Relaxed point defects in SrBa3O4 (R-3m)

Each is one defect in a periodic cell, named by the atoms that it adds and removes. Nearby atoms may have rearranged, and its site needn't be the most stable one. Unless it was free, the lattice is the bulk crystal's, which may come from another functional.

One O vacancy (Ba21O27Sr7, charge +2), relaxed in r2SCAN:
55
Lattice="9.6159 -3.331 0 7.6927 6.6621 0 1.9232 1.1103 12.6236" pbc="T T T"
O 11.541 2.219 1.415
O 15.403 2.222 1.447
O 5.821 -1.118 1.455
O 9.607 -1.121 1.457
O 3.811 2.186 1.456
O 7.678 2.27 1.453
O 9.606 5.568 1.454
Ba 7.591 -2.17 2.932
Ba 2.021 1.171 2.934
Ba 7.697 4.326 2.931
Ba 5.77 1.115 3.081
Ba 9.634 1.083 3.065
Ba 13.479 1.142 3.063
Ba 11.504 4.437 3.058
O 7.714 -0.068 4.658
O 11.497 -0.054 4.682
O 3.782 0.014 4.659
O 13.53 3.325 4.684
O 5.818 3.385 4.661
O 9.59 3.402 4.684
Ba 5.807 -1.104 6.303
Ba 3.83 2.19 6.302
Ba 11.539 2.22 6.28
Ba 7.675 2.251 6.299
Ba 9.614 -0.999 6.42
Ba 15.295 2.167 6.415
Ba 9.715 5.502 6.422
O 1.903 1.112 7.899
O 5.768 1.113 7.943
O 9.641 1.053 7.89
O 13.506 1.159 7.887
O 11.483 4.448 7.892
O 15.395 4.426 7.897
O 7.705 4.457 7.894
Ba 7.684 0.002 9.587
Ba 11.565 0.004 9.596
Ba 5.774 3.322 9.587
Ba 9.605 3.319 9.588
Ba 17.311 3.334 9.573
Ba 13.449 3.352 9.574
Ba 11.541 6.675 9.59
O 9.633 -1.087 11.184
O 3.86 2.213 11.191
O 7.69 2.222 11.209
O 11.537 2.225 11.193
O 15.368 2.23 11.198
O 9.607 5.526 11.19
O 13.466 5.556 11.198
Sr 11.536 -2.219 12.616
Sr 5.781 1.097 12.61
Sr 9.625 1.118 12.603
Sr 13.459 1.138 12.602
Sr 7.676 4.442 12.601
Sr 11.559 4.441 12.605
Sr 15.372 4.424 12.605

One O vacancy (Ba21O27Sr7, charge +1, atomic moments summing to 0.3 μB), relaxed in r2SCAN:
55
Lattice="9.6159 -3.331 0 7.6927 6.6621 0 1.9232 1.1103 12.6236" pbc="T T T"
O 5.788 -1.112 1.433
O 9.615 -1.117 1.437
O 3.834 2.211 1.436
O 7.687 2.239 1.432
O 11.541 2.22 1.416
O 15.396 2.223 1.432
O 9.611 5.56 1.438
Ba 7.622 -2.183 2.971
Ba 1.992 1.15 2.971
Ba 7.694 4.36 2.969
Ba 5.772 1.113 3.063
Ba 9.629 1.089 3.06
Ba 13.477 1.134 3.06
Ba 11.516 4.438 3.057
O 3.82 0.003 4.667
O 7.703 -0.027 4.668
O 11.526 -0.02 4.677
O 13.491 3.334 4.68
O 5.786 3.352 4.669
O 9.605 3.359 4.679
Ba 5.794 -1.103 6.3
Ba 3.834 2.201 6.3
Ba 7.68 2.244 6.299
Ba 11.538 2.221 6.295
Ba 9.616 -1.03 6.384
Ba 15.321 2.184 6.379
Ba 9.686 5.516 6.382
O 1.913 1.11 7.918
O 5.769 1.112 7.94
O 9.628 1.09 7.917
O 13.481 1.13 7.912
O 11.517 4.444 7.918
O 15.391 4.433 7.915
O 7.697 4.452 7.916
Ba 7.689 0.003 9.577
Ba 11.555 0.003 9.584
Ba 5.771 3.325 9.578
Ba 9.609 3.326 9.578
Ba 13.453 3.345 9.571
Ba 17.312 3.336 9.572
Ba 11.539 6.67 9.581
O 9.624 -1.098 11.189
O 3.853 2.217 11.192
O 7.692 2.22 11.201
O 11.538 2.224 11.193
O 15.376 2.226 11.195
O 9.612 5.538 11.192
O 13.465 5.554 11.196
Sr 11.537 -2.22 12.617
Sr 5.778 1.102 12.615
Sr 9.623 1.116 12.613
Sr 13.463 1.129 12.61
Sr 7.679 4.442 12.608
Sr 11.551 4.439 12.611
Sr 15.378 4.432 12.61

One Ba vacancy (Ba20O28Sr7, charge -2), relaxed in r2SCAN:
55
Lattice="9.6159 -3.331 0 7.6927 6.6621 0 1.9232 1.1103 12.6236" pbc="T T T"
Sr 7.704 -0.025 0.034
Sr 7.68 6.638 0.012
O 5.768 -1.154 1.38
O 9.606 -1.099 1.427
O 3.884 2.242 1.379
O 7.718 2.223 1.429
O 11.536 2.203 1.43
O 15.387 2.217 1.438
O 9.586 5.572 1.375
Ba 5.78 1.04 3.033
Ba 1.972 1.153 3.03
Ba 11.474 4.467 3.031
Ba 9.62 1.108 3.086
Ba 13.511 1.147 3.139
Ba 15.398 4.374 3.146
Ba 7.638 4.46 3.141
O 5.765 3.13 4.518
O 13.294 3.438 4.518
O 17.486 3.418 4.521
O 3.851 0.002 4.73
O 7.708 -0.022 4.685
O 11.551 0.021 4.686
O 9.594 3.323 4.684
Ba 9.559 -1.192 6.316
Ba 11.64 2.205 6.315
Ba 3.907 2.3 6.3
Ba 7.659 2.311 6.316
Ba 13.497 5.456 6.303
Ba 9.521 5.565 6.299
O 1.915 1.085 7.931
O 5.758 1.13 7.931
O 9.616 1.107 7.885
O 11.561 4.446 7.933
O 13.286 1.019 8.098
O 7.868 4.333 8.097
O 15.397 4.639 8.096
Ba 13.522 3.311 9.472
Ba 17.26 3.289 9.481
Ba 5.762 3.398 9.469
Ba 11.541 6.663 9.528
Ba 11.493 -0.047 9.586
Ba 7.683 0.065 9.584
Ba 9.683 3.301 9.588
O 9.584 -1.133 11.237
O 3.861 2.209 11.188
O 11.575 2.198 11.237
O 15.385 2.221 11.18
O 7.7 2.261 11.237
O 13.438 5.547 11.19
O 9.626 5.569 11.184
Sr 5.761 1.134 12.583
Sr 13.476 1.131 12.607
Sr 7.696 4.439 12.619
Sr 11.539 4.438 12.621
Sr 15.389 4.443 12.618

One Sr vacancy (Ba21O28Sr6, charge -2), relaxed in r2SCAN:
55
Lattice="9.6159 -3.331 0 7.6927 6.6621 0 1.9232 1.1103 12.6236" pbc="T T T"
Sr 11.516 -0.018 0.009
Sr 13.493 3.321 0.007
Sr 9.609 3.361 0.002
O 5.819 -1.11 1.427
O 3.818 2.173 1.427
O 11.534 2.22 1.406
O 7.663 2.271 1.423
O 9.621 -0.846 1.556
O 15.149 2.098 1.558
O 9.843 5.412 1.556
Ba 7.766 -2.249 2.914
Ba 1.856 1.063 2.918
Ba 7.687 4.531 2.908
Ba 5.764 1.11 3.039
Ba 13.403 1.055 3.086
Ba 9.597 1.187 3.082
Ba 11.615 4.417 3.088
O 17.309 3.322 4.647
O 3.858 0.04 4.663
O 7.664 -0.013 4.674
O 11.469 -0.021 4.729
O 5.782 3.315 4.67
O 13.507 3.298 4.74
O 9.622 3.396 4.736
Ba 5.767 -1.109 6.308
Ba 9.6 -1.133 6.31
Ba 3.814 2.217 6.327
Ba 7.687 2.245 6.259
Ba 15.412 2.227 6.29
Ba 9.626 5.577 6.306
Ba 11.539 2.2 6.358
O 9.603 1.049 7.878
O 5.718 1.144 7.875
O 13.444 1.129 7.945
O 7.757 4.464 7.885
O 11.561 4.457 7.94
O 1.918 1.121 7.968
O 15.369 4.403 7.952
Ba 7.612 0.027 9.528
Ba 9.63 3.257 9.533
Ba 5.824 3.39 9.528
Ba 13.461 3.336 9.578
Ba 11.539 -0.087 9.71
Ba 17.371 3.381 9.696
Ba 11.46 6.693 9.704
O 9.382 -0.971 11.059
O 4.077 2.348 11.055
O 9.604 5.288 11.057
O 7.69 2.223 11.21
O 11.563 2.171 11.19
O 15.409 2.27 11.187
O 13.407 5.555 11.187
Sr 5.735 1.124 12.609
Sr 9.617 1.086 12.613
Sr 7.708 4.464 12.608

One interstitial O atom (Ba21O29Sr7, charge -2), relaxed in r2SCAN:
57
Lattice="9.6159 -3.331 0 7.6927 6.6621 0 1.9232 1.1103 12.6236" pbc="T T T"
Sr 11.538 0.012 0.005
Sr 5.765 3.329 0.026
Sr 13.478 3.332 0.03
O 9.627 -1.077 1.325
O 7.661 2.219 1.341
O 9.608 5.548 1.322
O 5.805 -1.126 1.357
O 3.847 2.209 1.414
O 11.506 2.227 1.415
O 15.416 2.233 1.426
Ba 1.904 1.105 3.02
Ba 9.563 1.141 3.045
Ba 7.714 4.433 3.032
Ba 11.542 4.461 3.021
Ba 7.744 -2.191 3.05
Ba 5.764 1.063 3.054
Ba 13.461 1.114 3.098
O 11.151 -0.191 4.509
O 6.135 3.105 4.52
O 13.482 3.752 4.514
O 3.784 0.041 4.656
O 7.688 0 4.724
O 17.31 3.266 4.666
O 9.687 3.367 4.659
O 13.46 1.102 5.5
Ba 5.754 -1.08 6.299
Ba 9.594 -1.144 6.299
Ba 3.85 2.208 6.331
Ba 7.734 2.213 6.303
Ba 11.53 2.215 6.329
Ba 15.392 2.223 6.325
Ba 9.616 5.552 6.295
O 9.638 1.045 7.989
O 1.898 1.087 7.974
O 5.813 1.16 7.986
O 7.727 4.425 7.969
O 11.53 4.481 7.972
O 15.32 4.455 7.974
O 13.458 1.112 8.369
Ba 3.852 0.015 9.563
Ba 7.695 -0.005 9.574
Ba 11.533 -0.014 9.605
Ba 5.788 3.338 9.603
Ba 9.626 3.32 9.564
Ba 13.455 3.347 9.6
Ba 17.288 3.325 9.562
O 9.579 -1.154 11.217
O 3.862 2.192 11.223
O 7.722 2.215 11.211
O 11.517 2.243 11.216
O 15.412 2.244 11.247
O 9.603 5.558 11.163
O 13.455 5.587 11.223
Sr 1.927 1.11 12.613
Sr 5.769 1.101 12.619
Sr 9.609 1.117 12.606
Sr 11.531 4.449 12.612

One interstitial O atom (Ba21O29Sr7, charge -1, atomic moments summing to 0.9 μB), relaxed in r2SCAN:
57
Lattice="9.6159 -3.331 0 7.6927 6.6621 0 1.9232 1.1103 12.6236" pbc="T T T"
Sr 3.867 0.004 0.006
Sr 9.639 3.348 0.002
O 5.809 -1.105 1.393
O 9.662 -1.068 1.383
O 3.856 2.215 1.415
O 7.696 2.23 1.391
O 11.525 2.237 1.413
O 15.442 2.254 1.409
O 9.654 5.573 1.379
Ba 13.487 1.126 2.901
Ba 1.93 1.092 3.022
Ba 9.584 1.151 3.041
Ba 7.728 4.456 3.041
Ba 7.739 -2.184 3.05
Ba 5.777 1.11 3.077
Ba 11.586 4.451 3.065
O 11.277 -0.134 4.635
O 6.092 3.224 4.598
O 13.559 3.651 4.614
O 3.809 0.018 4.663
O 7.715 0.027 4.696
O 17.306 3.306 4.686
O 9.683 3.359 4.664
O 13.112 0.889 5.281
Ba 15.199 2.101 6.218
Ba 9.535 -1.183 6.335
Ba 5.756 -1.105 6.321
Ba 7.703 2.207 6.323
Ba 9.546 5.537 6.304
Ba 3.833 2.093 6.38
Ba 11.441 2.258 6.378
O 7.707 4.442 7.947
O 1.897 1.092 7.97
O 5.819 1.148 7.999
O 9.631 1.063 7.992
O 15.347 4.432 7.959
O 11.541 4.497 7.977
O 13.498 1.137 8.225
Ba 17.278 3.314 9.541
Ba 7.699 0.007 9.582
Ba 11.545 -0.008 9.575
Ba 5.789 3.341 9.588
Ba 9.622 3.334 9.581
Ba 13.467 3.346 9.586
Ba 11.541 6.665 9.595
O 9.611 -1.123 11.215
O 3.862 2.218 11.217
O 7.74 2.233 11.219
O 11.533 2.241 11.208
O 15.417 2.247 11.249
O 9.62 5.555 11.188
O 13.474 5.586 11.226
Sr 1.935 1.119 12.606
Sr 9.627 1.125 12.621
Sr 13.455 1.116 12.601
Sr 7.726 4.446 12.619
Sr 15.412 4.473 12.617

One interstitial Ba atom (Ba22O28Sr7, charge +2), relaxed in r2SCAN:
57
Lattice="9.6159 -3.331 0 7.6927 6.6621 0 1.9232 1.1103 12.6236" pbc="T T T"
Sr 7.685 0.003 0.001
Sr 3.753 0.097 0.001
Sr 9.745 3.36 0.006
Sr 7.659 6.534 0.016
Ba 13.438 1.101 0.644
O 9.501 -1.204 1.43
O 5.747 -0.978 1.419
O 7.815 2.164 1.429
O 15.472 2.198 1.437
O 9.617 5.548 1.418
O 3.783 2.132 1.456
O 11.486 2.31 1.459
Ba 1.899 1.092 3.089
Ba 5.756 1.126 3.096
Ba 9.636 1.106 3.088
Ba 7.714 4.439 3.092
Ba 15.36 4.415 3.093
Ba 11.535 4.473 3.088
Ba 13.475 1.111 3.724
O 3.84 0.023 4.671
O 7.686 -0.002 4.654
O 9.638 3.32 4.66
O 17.271 3.31 4.673
O 11.506 -0.045 4.759
O 5.823 3.326 4.766
O 13.452 3.375 4.771
Ba 5.766 -1.105 6.302
Ba 9.587 -1.116 6.275
Ba 7.694 2.224 6.275
Ba 9.611 5.561 6.288
Ba 3.849 2.132 6.416
Ba 11.479 2.267 6.384
Ba 15.457 2.261 6.475
O 1.914 1.091 7.91
O 5.778 1.106 7.931
O 9.614 1.108 7.913
O 13.446 1.112 7.903
O 11.513 4.456 7.915
O 7.715 4.429 7.966
O 15.391 4.46 7.984
Ba 11.481 -0.041 9.431
Ba 7.686 0.063 9.431
Ba 5.772 3.312 9.544
Ba 9.648 3.318 9.46
Ba 13.443 3.348 9.54
Ba 17.341 3.352 9.559
Ba 11.539 6.64 9.555
O 15.384 2.226 10.878
O 9.658 -1.039 11.199
O 3.759 2.171 11.169
O 7.727 2.173 11.203
O 11.469 2.204 11.187
O 9.704 5.501 11.196
O 13.464 5.639 11.184
Sr 12.903 0.774 12.472
Sr 8.24 4.144 12.488
Sr 15.387 5.068 12.466

One interstitial Sr atom (Ba21O28Sr8, charge +2), loosely relaxed in r2SCAN:
57
Lattice="9.6159 -3.331 0 7.6927 6.6621 0 1.9232 1.1103 12.6236" pbc="T T T"
Sr 9.738 3.344 -0.001
Sr 7.647 6.542 0.009
Sr 13.448 1.104 0.64
O 9.521 -1.206 1.418
O 5.734 -0.988 1.41
O 3.799 2.235 1.4
O 7.809 2.181 1.421
O 15.385 2.158 1.393
O 11.571 2.253 1.397
O 9.618 5.545 1.433
Ba 1.917 1.104 3.081
Ba 5.758 1.124 3.092
Ba 9.638 1.106 3.078
Ba 7.702 4.446 3.087
Ba 15.361 4.42 3.082
Ba 11.538 4.458 3.084
Ba 13.47 1.11 3.632
O 7.69 -0.002 4.629
O 9.625 3.322 4.641
O 17.288 3.325 4.648
O 3.846 0.005 4.659
O 11.516 -0.037 4.749
O 5.806 3.329 4.756
O 13.453 3.363 4.758
Ba 5.774 -1.105 6.305
Ba 9.588 -1.118 6.284
Ba 7.695 2.223 6.282
Ba 9.604 5.559 6.294
Ba 3.848 2.15 6.412
Ba 11.487 2.259 6.388
Ba 15.449 2.261 6.451
O 1.909 1.085 7.914
O 5.77 1.115 7.94
O 9.613 1.105 7.913
O 13.461 1.118 7.926
O 11.529 4.46 7.917
O 7.699 4.432 7.969
O 15.388 4.443 7.992
Ba 7.681 0.061 9.449
Ba 11.483 -0.047 9.454
Ba 9.652 3.32 9.475
Ba 5.773 3.319 9.576
Ba 13.442 3.341 9.568
Ba 17.334 3.346 9.58
Ba 11.534 6.644 9.574
O 15.378 2.227 10.989
O 9.632 -1.048 11.2
O 3.75 2.183 11.186
O 7.733 2.189 11.202
O 11.484 2.184 11.187
O 9.695 5.492 11.207
O 13.471 5.641 11.197
Sr 12.984 0.821 12.508
Sr 8.167 4.183 12.514
Sr 15.381 4.985 12.5
Sr 9.609 1.113 12.618
Sr 5.685 1.214 12.618

O in place of one Ba atom (Ba20O29Sr7, charge -2), loosely relaxed in r2SCAN:
56
Lattice="9.6159 -3.331 0 7.6927 6.6621 0 1.9232 1.1103 12.6236" pbc="T T T"
Sr 7.725 -0.047 0.042
O 9.576 5.541 1.325
O 5.771 -1.177 1.354
O 9.607 -1.133 1.407
O 3.89 2.215 1.351
O 7.732 2.195 1.404
O 11.524 2.17 1.395
O 15.386 2.181 1.408
Ba 5.786 1.002 3.007
Ba 1.984 1.123 2.994
Ba 11.461 4.445 3.002
Ba 9.634 1.077 3.067
Ba 13.509 1.112 3.108
Ba 15.392 4.317 3.149
Ba 7.636 4.423 3.12
O 13.259 3.391 4.449
O 5.758 3.09 4.488
O 17.522 3.38 4.455
O 3.867 -0.052 4.71
O 7.715 -0.066 4.658
O 11.532 -0.036 4.677
O 9.587 3.282 4.657
Ba 9.577 -1.226 6.275
Ba 11.675 2.173 6.294
Ba 3.917 2.256 6.27
Ba 7.676 2.256 6.302
Ba 13.494 5.422 6.26
Ba 9.49 5.519 6.272
O 15.359 3.601 7.38
O 1.894 1.033 7.904
O 5.758 1.11 7.929
O 9.616 1.078 7.881
O 11.585 4.416 7.913
O 13.246 0.934 8.072
O 7.902 4.253 8.08
O 15.397 4.836 8.208
Ba 5.75 3.419 9.401
Ba 17.268 3.246 9.452
Ba 13.516 3.28 9.467
Ba 11.545 6.646 9.502
Ba 11.47 -0.097 9.564
Ba 9.716 3.293 9.568
Ba 7.688 0.176 9.656
O 9.595 5.557 11.146
O 9.562 -1.145 11.228
O 3.873 2.182 11.163
O 7.708 2.246 11.237
O 11.602 2.161 11.201
O 15.385 2.202 11.161
O 13.446 5.539 11.166
Sr 5.742 1.125 12.58
Sr 13.479 1.095 12.583
Sr 7.694 4.407 12.592
Sr 11.548 4.413 12.593
Sr 15.386 4.421 12.603
Sr 9.596 7.727 12.608

O in place of one Ba atom (Ba20O29Sr7, charge -4), relaxed in r2SCAN:
56
Lattice="9.6159 -3.331 0 7.6927 6.6621 0 1.9232 1.1103 12.6236" pbc="T T T"
Sr 7.696 -0.002 0.039
Sr 13.474 3.347 0.017
Sr 9.536 3.446 0.071
O 3.9 2.243 1.343
O 11.496 2.194 1.326
O 5.737 -1.147 1.376
O 9.604 -1.113 1.406
O 15.408 2.233 1.364
O 7.754 2.253 1.444
O 9.582 5.568 1.367
Ba 2.016 1.093 2.941
Ba 5.894 0.974 2.991
Ba 9.723 1.102 3.071
Ba 13.594 1.108 3.079
Ba 11.556 4.39 3.059
Ba 15.49 4.361 3.175
Ba 7.641 4.451 3.201
O 13.434 3.386 4.449
O 3.797 -0.123 4.509
O 11.734 0.052 4.513
O 5.81 3.089 4.455
O 9.552 3.272 4.546
O 17.562 3.466 4.547
O 7.799 -0.086 4.617
Ba 4.137 1.934 6.065
Ba 10.042 -1.078 6.229
Ba 9.631 5.362 6.273
Ba 7.871 2.07 6.36
Ba 12.159 2.109 6.529
Ba 13.918 5.092 6.548
O 12.906 0.08 7.846
O 1.713 0.703 7.89
O 5.811 1.1 7.903
O 9.91 1.489 7.871
O 14.43 2.737 7.91
O 8.293 -1.27 7.993
O 7.792 4.188 7.955
O 11.644 4.598 7.984
Ba 16.824 3.291 9.095
Ba 5.454 3.674 9.103
Ba 3.705 0.222 9.416
Ba 11.125 -0.118 9.529
Ba 9.592 3.47 9.568
Ba 7.511 0.279 9.709
Ba 13.193 3.461 9.87
O 11.454 2.038 11.196
O 3.814 2.247 11.219
O 15.298 2.235 11.214
O 9.69 5.59 11.237
O 13.441 5.681 11.222
O 9.482 -1.14 11.321
O 7.794 2.329 11.313
Sr 7.64 4.494 12.536
Sr 13.443 1.073 12.556
Sr 5.732 1.19 12.567
Sr 19.158 4.424 12.558

O in place of one Ba atom (Ba20O29Sr7, charge -3, atomic moments summing to 0.9 μB), relaxed in r2SCAN:
56
Lattice="9.6159 -3.331 0 7.6927 6.6621 0 1.9232 1.1103 12.6236" pbc="T T T"
Sr 7.711 -0.012 0.029
Sr 9.588 3.367 0.017
O 5.767 -1.145 1.346
O 9.583 5.568 1.339
O 9.62 -1.106 1.406
O 3.895 2.229 1.351
O 7.753 2.23 1.424
O 11.527 2.194 1.383
O 15.405 2.214 1.404
Ba 5.83 0.995 3.024
Ba 2 1.123 2.982
Ba 11.497 4.455 3.018
Ba 9.68 1.12 3.078
Ba 13.537 1.121 3.098
Ba 15.446 4.367 3.128
Ba 7.641 4.446 3.153
O 13.34 3.418 4.397
O 5.783 3.089 4.476
O 17.536 3.439 4.493
O 3.865 -0.046 4.647
O 11.629 0.038 4.636
O 9.587 3.313 4.618
O 7.747 -0.064 4.65
Ba 3.968 2.154 6.215
Ba 9.714 -1.109 6.262
Ba 7.745 2.227 6.305
Ba 9.587 5.499 6.264
Ba 11.888 2.185 6.387
Ba 13.665 5.246 6.363
O 14.604 2.608 7.602
O 1.853 0.968 7.897
O 5.776 1.136 7.918
O 9.711 1.195 7.877
O 11.584 4.493 7.943
O 13.115 0.656 8.037
O 7.932 4.247 8.012
O 15.607 4.95 8.048
Ba 17.069 3.247 9.262
Ba 5.675 3.544 9.273
Ba 3.799 0.067 9.489
Ba 11.366 -0.127 9.585
Ba 7.641 0.178 9.607
Ba 9.675 3.338 9.573
Ba 13.395 3.373 9.658
O 11.554 2.133 11.223
O 3.85 2.227 11.19
O 15.363 2.221 11.199
O 9.655 5.562 11.198
O 13.448 5.596 11.18
O 9.54 -1.145 11.274
O 7.747 2.298 11.27
Sr 5.768 1.17 12.538
Sr 13.476 1.096 12.586
Sr 15.406 4.446 12.613
Sr 7.683 4.453 12.573
Sr 9.573 7.727 12.589

O in place of one Sr atom (Ba21O29Sr6, charge -2), loosely relaxed in r2SCAN:
56
Lattice="9.6159 -3.331 0 7.6927 6.6621 0 1.9232 1.1103 12.6236" pbc="T T T"
Sr 11.511 0.023 0.021
Sr 9.616 3.433 0.027
Sr 13.521 3.362 0.016
O 5.824 -1.069 1.44
O 3.836 2.235 1.43
O 7.65 2.324 1.417
O 11.507 2.274 1.398
O 9.635 -0.814 1.574
O 15.087 2.165 1.629
O 9.895 5.473 1.624
Ba 7.68 4.604 2.838
Ba 7.767 -2.197 2.918
Ba 1.868 1.102 2.932
Ba 5.757 1.14 3.039
Ba 13.378 1.084 3.111
Ba 9.584 1.237 3.069
Ba 11.642 4.435 3.102
O 17.312 3.342 4.645
O 7.656 0.013 4.683
O 11.444 0.001 4.747
O 3.876 0.07 4.689
O 5.759 3.353 4.665
O 13.506 3.327 4.789
O 9.612 3.414 4.751
Ba 7.658 2.26 6.226
Ba 5.767 -1.096 6.319
Ba 9.595 -1.134 6.315
Ba 3.807 2.242 6.342
Ba 11.557 2.207 6.347
Ba 15.417 2.244 6.295
Ba 9.628 5.592 6.294
O 9.553 1.042 7.83
O 5.664 1.16 7.926
O 7.782 4.475 7.89
O 1.911 1.139 7.976
O 13.438 1.147 7.96
O 15.391 4.405 7.994
O 11.553 4.467 7.961
Ba 9.628 3.101 9.427
Ba 7.584 0.019 9.532
Ba 5.841 3.405 9.528
Ba 13.45 3.322 9.593
Ba 17.364 3.388 9.69
Ba 11.46 6.703 9.688
Ba 11.557 -0.144 9.805
O 9.613 5.043 10.913
O 9.355 -0.905 11.071
O 4.106 2.411 11.083
O 11.563 2.168 11.178
O 7.687 2.25 11.219
O 15.428 2.313 11.207
O 13.372 5.584 11.196
O 9.603 6.251 11.776
Sr 9.599 1.133 12.615
Sr 5.716 1.165 12.611
Sr 7.685 4.515 12.621

O in place of one Sr atom (Ba21O29Sr6, charge -4), loosely relaxed in r2SCAN:
56
Lattice="9.6159 -3.331 0 7.6927 6.6621 0 1.9232 1.1103 12.6236" pbc="T T T"
Sr 11.607 -0.049 0.045
Sr 7.727 0.327 0.066
Sr 9.929 3.302 0.134
O 5.92 -0.994 1.502
O 9.628 -0.831 1.595
O 3.762 2.131 1.557
O 11.545 2.105 1.595
O 15.26 2.174 1.639
O 7.721 2.357 1.593
O 9.94 5.407 1.568
Ba 7.799 -2.172 2.934
Ba 1.869 1.035 2.937
Ba 7.791 4.573 2.911
Ba 13.459 1.044 3.039
Ba 11.751 4.414 3.049
Ba 5.76 1.203 3.053
Ba 9.635 1.185 3.165
O 7.623 -0.06 4.695
O 11.494 -0.032 4.732
O 3.844 0.05 4.679
O 17.305 3.297 4.721
O 5.783 3.368 4.7
O 9.695 3.422 4.696
O 13.512 3.307 4.774
Ba 7.667 2.235 6.226
Ba 15.352 2.194 6.211
Ba 9.579 -1.151 6.293
Ba 9.668 5.521 6.312
Ba 13.388 5.562 6.333
Ba 3.734 2.212 6.41
Ba 11.545 2.169 6.386
O 9.566 0.988 7.722
O 5.74 1.275 7.765
O 1.841 1.056 7.911
O 13.513 1.212 7.888
O 7.831 4.274 7.879
O 11.505 4.402 7.919
O 15.253 4.518 7.911
Ba 17.072 3.157 9.221
Ba 7.337 0.02 9.452
Ba 9.556 2.921 9.547
Ba 5.691 3.376 9.565
Ba 13.277 3.318 9.661
Ba 11.061 6.595 10.04
Ba 11.356 -0.435 10.064
O 9.129 -0.203 11.081
O 11.722 1.956 11.247
O 4.138 2.27 11.2
O 15.358 2.346 11.15
O 18.22 3.853 11.2
O 10.111 4.64 11.195
O 13.399 5.606 11.184
O 7.573 2.546 11.257
Sr 16.094 4.537 12.368
Sr 8.044 4.844 12.387
Sr 5.882 1.159 12.617

O in place of one Sr atom (Ba21O29Sr6, charge -3, atomic moments summing to 0.9 μB), relaxed in r2SCAN:
56
Lattice="9.6159 -3.331 0 7.6927 6.6621 0 1.9232 1.1103 12.6236" pbc="T T T"
Sr 11.575 -0.013 0.028
Sr 7.689 0.108 0.033
Sr 9.732 3.315 0.043
O 5.883 -1.084 1.46
O 3.814 2.172 1.484
O 11.551 2.18 1.469
O 7.69 2.298 1.481
O 9.64 -0.834 1.592
O 9.898 5.407 1.573
O 15.183 2.115 1.665
Ba 7.799 -2.212 2.95
Ba 1.877 1.046 2.916
Ba 7.73 4.542 2.904
Ba 13.412 1.043 3.091
Ba 5.765 1.146 3.053
Ba 9.626 1.189 3.118
Ba 11.696 4.393 3.052
O 3.866 0.047 4.667
O 7.65 -0.032 4.686
O 5.787 3.33 4.689
O 17.323 3.31 4.664
O 9.66 3.399 4.727
O 11.472 -0.013 4.75
O 13.503 3.307 4.794
Ba 7.687 2.241 6.247
Ba 15.393 2.205 6.242
Ba 9.597 -1.13 6.303
Ba 9.665 5.553 6.287
Ba 13.423 5.562 6.34
Ba 3.78 2.203 6.379
Ba 11.54 2.171 6.396
O 9.567 1.009 7.83
O 5.745 1.228 7.81
O 1.888 1.099 7.928
O 13.499 1.161 7.915
O 7.804 4.397 7.872
O 11.539 4.432 7.949
O 15.318 4.451 7.936
Ba 17.217 3.256 9.413
Ba 7.476 0.039 9.494
Ba 9.629 3.12 9.523
Ba 5.781 3.375 9.524
Ba 13.393 3.321 9.611
Ba 11.468 -0.273 9.919
Ba 11.24 6.69 9.913
O 9.235 -0.638 11.086
O 4.163 2.363 11.138
O 9.778 5.003 11.127
O 11.619 2.108 11.225
O 7.666 2.32 11.229
O 15.408 2.288 11.19
O 13.372 5.586 11.166
O 18.448 4.075 11.395
Sr 15.768 4.435 12.548
Sr 7.829 4.588 12.546
Sr 5.808 1.137 12.613

Ba in place of one O atom (Ba22O27Sr7, charge +2, atomic moments summing to 1.1 μB), loosely relaxed in r2SCAN:
56
Lattice="9.6159 -3.331 0 7.6927 6.6621 0 1.9232 1.1103 12.6236" pbc="T T T"
Sr 7.682 6.639 0.02
O 5.671 -1.063 1.353
O 7.667 2.132 1.384
O 11.546 2.216 1.405
O 15.403 2.21 1.394
O 3.915 2.272 1.364
O 9.629 5.531 1.428
O 9.625 -1.183 1.492
Ba 7.437 -2.057 2.736
Ba 2.169 1.282 2.801
Ba 7.684 4.155 2.819
Ba 11.421 4.444 3.049
Ba 9.666 1.026 3.084
Ba 5.755 1.118 3.084
Ba 13.54 1.211 3.088
O 3.64 -0.031 4.635
O 7.69 0.022 4.642
O 11.579 0.047 4.709
O 5.747 3.306 4.651
O 9.646 3.31 4.688
Ba 17.242 3.324 4.709
O 13.803 3.362 4.699
Ba 5.917 -1.12 6.29
Ba 3.771 2.111 6.292
Ba 11.54 2.216 6.301
Ba 7.654 2.314 6.27
Ba 9.635 -0.834 6.535
Ba 15.089 2.008 6.604
Ba 9.9 5.41 6.564
O 7.705 4.557 7.791
O 5.788 1.126 7.93
O 15.386 4.446 7.932
O 13.341 1.031 8.025
O 1.905 1.109 7.96
O 9.652 1.214 7.955
O 11.65 4.409 7.982
Ba 17.312 3.337 9.542
Ba 3.862 0.032 9.615
Ba 7.669 -0.005 9.588
Ba 5.764 3.28 9.61
Ba 9.61 3.325 9.614
Ba 13.446 3.345 9.607
Ba 11.545 -0.019 9.656
O 9.581 -1.109 11.224
O 3.882 2.24 11.21
O 7.702 2.22 11.162
O 11.519 2.235 11.215
O 15.37 2.201 11.181
O 9.639 5.546 11.183
O 13.457 5.551 11.19
Sr 5.788 1.084 12.586
Sr 9.602 1.152 12.563
Sr 13.478 1.172 12.589
Sr 11.576 4.429 12.597
Sr 15.355 4.405 12.561
Sr 7.657 4.452 12.566
